Relaxed surfaces of NbCrO4 (P-421m)

Miller indices refer to the conventional cell with roughly a = 4.7 Å, c = 6.0 Å. A slab's termination, or an adsorbate's site, needn't be the most stable one. Unless it was free, the lattice is the bulk crystal's, which may come from another functional.

A (110) slab (16 Cr, 16 Nb and 64 O atoms), relaxed in r2SCAN+U:
96
Lattice="6.5833 0 0 0 12.0647 0 0 0 27.2751" pbc="T T F"
O 4.937 2.321 7.27
O 4.937 8.354 7.27
O 4.937 5.312 7.403
O 4.937 11.344 7.403
Nb 4.937 0.861 8.337
Nb 4.937 6.893 8.337
O 0.421 0.737 8.544
O 2.871 0.737 8.544
O 0.421 6.769 8.544
O 2.871 6.769 8.544
O 0.384 3.806 8.584
O 2.907 3.806 8.584
Cr 4.937 3.773 8.583
O 0.384 9.838 8.584
O 2.907 9.838 8.584
Cr 4.937 9.805 8.583
Cr 1.646 2.267 8.839
Cr 1.646 8.299 8.839
Nb 1.646 5.233 8.905
Nb 1.646 11.265 8.905
O 4.937 2.202 9.888
O 4.937 5.273 9.94
O 4.937 8.234 9.888
O 4.937 11.305 9.94
O 1.646 2.19 10.732
O 1.646 5.256 10.738
O 1.646 8.223 10.732
O 1.646 11.288 10.738
Cr 4.937 2.252 11.821
Nb 4.937 5.179 11.796
Cr 4.937 8.284 11.821
Nb 4.937 11.211 11.796
O 3.625 3.782 11.946
O 6.25 3.782 11.946
O 3.625 9.815 11.946
O 6.25 9.815 11.946
O 3.641 0.73 11.994
O 6.234 0.73 11.994
Cr 1.646 3.746 12.024
O 3.641 6.763 11.994
O 6.234 6.763 11.994
Cr 1.646 9.778 12.024
Nb 1.646 0.85 12.219
Nb 1.646 6.882 12.219
O 1.646 5.275 13.268
O 1.646 11.307 13.268
O 1.646 2.294 13.382
O 1.646 8.326 13.382
O 4.937 2.294 13.893
O 4.937 8.326 13.893
O 4.937 5.275 14.007
O 4.937 11.307 14.007
Nb 4.937 0.85 15.056
Nb 4.937 6.882 15.056
O 0.349 0.73 15.282
O 2.942 0.73 15.282
Cr 4.937 3.746 15.252
O 0.333 3.782 15.329
O 2.958 3.782 15.329
O 0.349 6.763 15.282
O 2.942 6.763 15.282
O 0.333 9.815 15.329
O 2.958 9.815 15.329
Cr 4.937 9.778 15.252
Cr 1.646 2.252 15.454
Nb 1.646 5.179 15.48
Cr 1.646 8.284 15.454
Nb 1.646 11.211 15.48
O 4.937 2.19 16.544
O 4.937 5.256 16.537
O 4.937 8.223 16.544
O 4.937 11.288 16.537
O 1.646 5.273 17.335
O 1.646 11.305 17.335
O 1.646 2.202 17.387
O 1.646 8.234 17.387
Cr 4.937 2.267 18.436
Nb 4.937 5.233 18.37
Cr 4.937 8.299 18.436
Nb 4.937 11.265 18.37
O 3.712 0.737 18.731
O 6.163 0.737 18.731
Cr 1.646 3.773 18.692
O 3.676 3.806 18.691
O 6.199 3.806 18.691
O 3.712 6.769 18.731
O 6.163 6.769 18.731
Cr 1.646 9.805 18.692
O 3.676 9.838 18.691
O 6.199 9.838 18.691
Nb 1.646 0.861 18.938
Nb 1.646 6.893 18.938
O 1.646 5.312 19.872
O 1.646 11.344 19.872
O 1.646 2.321 20.005
O 1.646 8.354 20.005
